Relaxed structures from a DFT study of the aqueous cleavage of the Ga-As bond of Ga(OH)2(H2O)-AsH2 (a cluster model of GaAs) by HF2⁻; 3 further explicit waters

They can include metastable forms and fragments. Learned potentials proposed many of the starting structures.

The reactants' complex (1 As, 2 F, 1 Ga, 13 H and 6 O atoms, charge -1, singlet), relaxed in B3LYP-D4 in a continuum of water:
23
pbc="F F F"
O 0.951 0.461 -1.105
Ga -0.732 -0.529 -1.446
O -1.787 0.761 -2.243
O -1.437 -0.514 0.368
As -0.369 -2.769 -2.283
F -1.612 1.766 1.351
F 0.138 -1.613 1.958
O -0.095 0.705 3.323
O 2.265 -0.961 0.668
O 0.351 2.746 0.026
H 1.525 -0.05 -0.448
H -1.932 0.567 -3.181
H -1.555 0.432 0.753
H -0.82 -1.007 1.024
H 0.928 -2.908 -1.489
H 0.359 -2.248 -3.52
H -0.657 1.176 2.665
H 0.044 -0.176 2.905
H -0.451 2.442 0.548
H 1.474 -1.279 1.198
H 2.628 -1.755 0.246
H 0.015 3.383 -0.623
H 0.769 1.369 -0.696

The products' complex (1 As, 2 F, 1 Ga, 13 H and 6 O atoms, charge -1, singlet), relaxed in B3LYP-D4 in a continuum of water:
23
pbc="F F F"
O -1.474 0.376 1.377
Ga -1.576 1.088 -0.314
O -0.651 0.163 -1.615
O 1.808 2.483 0.344
As -1.979 -2.795 0.043
F -3.305 1.332 -0.857
F -0.903 2.797 -0.157
O 1.996 0.217 -1.279
O 1.02 0.751 2.438
O 2.12 -1.413 1.014
H -1.626 -0.585 1.333
H -0.956 0.387 -2.507
H 1.989 1.742 -0.278
H 0.88 2.726 0.149
H -0.822 -3.226 -0.848
H -2.906 -2.518 -1.134
H 2.157 -0.957 0.147
H 2.464 0.156 -2.125
H 1.022 0.184 -1.497
H 1.382 1.413 1.807
H -2.491 -4.218 0.237
H 1.757 -0.718 1.609
H 0.094 0.615 2.112

An intermediate (1 As, 2 F, 1 Ga, 13 H and 6 O atoms, charge -1, singlet), relaxed in B3LYP-D4 in a continuum of water:
23
pbc="F F F"
O 2.159 0.731 -1.455
Ga -1.529 1.171 -0.084
O 0.361 -2.403 -0.396
O -1.143 -0.442 0.802
As -3.306 2.67 0.606
F -1.651 0.675 -1.883
F 0.154 1.976 -0.1
O 2.729 -1.146 0.538
O 0.339 -0.956 -2.769
O 0.964 -0.257 2.509
H 1.61 0.142 -2.024
H 1.25 -2.12 -0.085
H -0.415 -0.366 -2.554
H 2.198 -0.796 1.291
H -2.939 2.512 2.079
H -4.323 1.532 0.664
H 1.488 1.247 -0.958
H -1.917 -0.772 1.284
H 2.622 -0.462 -0.165
H -0.243 -1.748 0.034
H 0.356 -1.582 -2.006
H 1.073 0.675 2.75
H 0.164 -0.279 1.921

An intermediate (1 As, 2 F, 1 Ga, 13 H and 6 O atoms, charge -1, singlet), relaxed in B3LYP-D4 in a continuum of water:
23
pbc="F F F"
O 1.299 -1.898 -0.613
Ga -1.488 0.875 -0.675
O -0.386 -1.047 2.564
O -0.519 0.984 -2.26
As -3.847 1.403 -0.519
F 2.048 -1.211 1.79
F -0.426 1.92 0.445
O 2.131 0.43 -1.906
O -1.032 -0.912 0.022
O 2.196 1.227 0.789
H 1.684 -1.183 -1.173
H 0.595 -1.1 2.341
H -0.913 -0.929 1.025
H 1.186 0.651 -2.106
H -4.002 0.576 0.756
H -4.222 0.225 -1.415
H 1.658 -1.709 0.299
H -0.991 0.601 -3.014
H 1.256 1.501 0.734
H -0.499 -0.209 3.037
H -0.16 -1.305 -0.327
H 2.265 0.785 -0.996
H 2.168 0.324 1.204

An intermediate (1 As, 2 F, 1 Ga, 13 H and 6 O atoms, charge -1, singlet), relaxed in B3LYP-D4 in a continuum of water:
23
pbc="F F F"
O 0.926 -0.141 1.625
Ga 1.493 -0.838 0.015
O 1.37 0.227 -1.48
O 0.109 2.624 -0.736
As 0.265 -2.953 -0.454
F 3.243 -1.341 0.24
F -2.165 1.333 -0.555
O -1.842 -0.176 1.488
O -1.253 -0.322 -2.405
O 1.349 2.508 1.776
H -0.062 -0.162 1.647
H 1.011 1.115 -1.24
H -0.776 2.18 -0.63
H 0.481 2.689 0.171
H 0.25 -3.398 -1.884
H -1.189 -2.917 -0.095
H 1.218 1.518 1.781
H -2.065 -1.071 1.193
H -1.997 0.408 0.683
H -1.666 0.284 -1.738
H 0.758 -4.168 0.272
H 0.836 2.835 2.53
H -0.295 -0.235 -2.206
